Relaxed point defects in AlGa3Ni4 (Im-3m)

Each is one defect in a periodic cell, named by the atoms that it adds and removes. Nearby atoms may have rearranged, and its site needn't be the most stable one. Unless it was free, the lattice is the bulk crystal's, which may come from another functional.

One interstitial H atom (Al4Ga12HNi16), relaxed in r2SCAN with the lattice free:
33
Lattice="5.7328 5.7822 -0.0045 5.7328 0.0045 -5.7822 -5.7327 0.0045 -5.7823" pbc="T T T"
Ni 1.392 1.429 -10.11
Ni 4.301 4.29 -10.117
Ga -0.014 2.874 -8.666
Al 2.839 2.879 -8.66
Ga 2.881 5.754 -8.663
Ga 5.719 5.765 -8.668
Ga 8.557 5.754 -8.663
Ga 5.719 2.898 -8.641
Ni -1.441 1.432 -7.2
Ni 1.413 1.432 -7.2
Ni 4.301 1.422 -7.249
Ni 1.453 4.315 -7.224
Ni 4.282 4.322 -7.218
Ni 7.156 4.322 -7.218
Ga -0.014 2.918 -5.824
Ga 2.881 2.876 -5.785
Ga 5.719 2.872 -5.775
Ga 8.557 2.876 -5.785
Al 5.719 5.736 -5.803
Al -0.014 5.76 -5.779
Ga 2.829 5.752 -5.787
Ga 8.609 5.752 -5.787
H -0.014 1.331 -4.421
Ni -1.581 1.416 -4.337
Ni 1.553 1.415 -4.337
Ni 4.313 1.425 -4.328
Ni 1.404 4.286 -4.335
Ni 4.292 4.335 -4.325
Ni 7.145 4.335 -4.325
Al 2.866 2.875 -2.878
Ga 5.719 5.71 -2.839
Ni 1.404 1.417 -1.467
Ni 4.251 4.311 -1.442
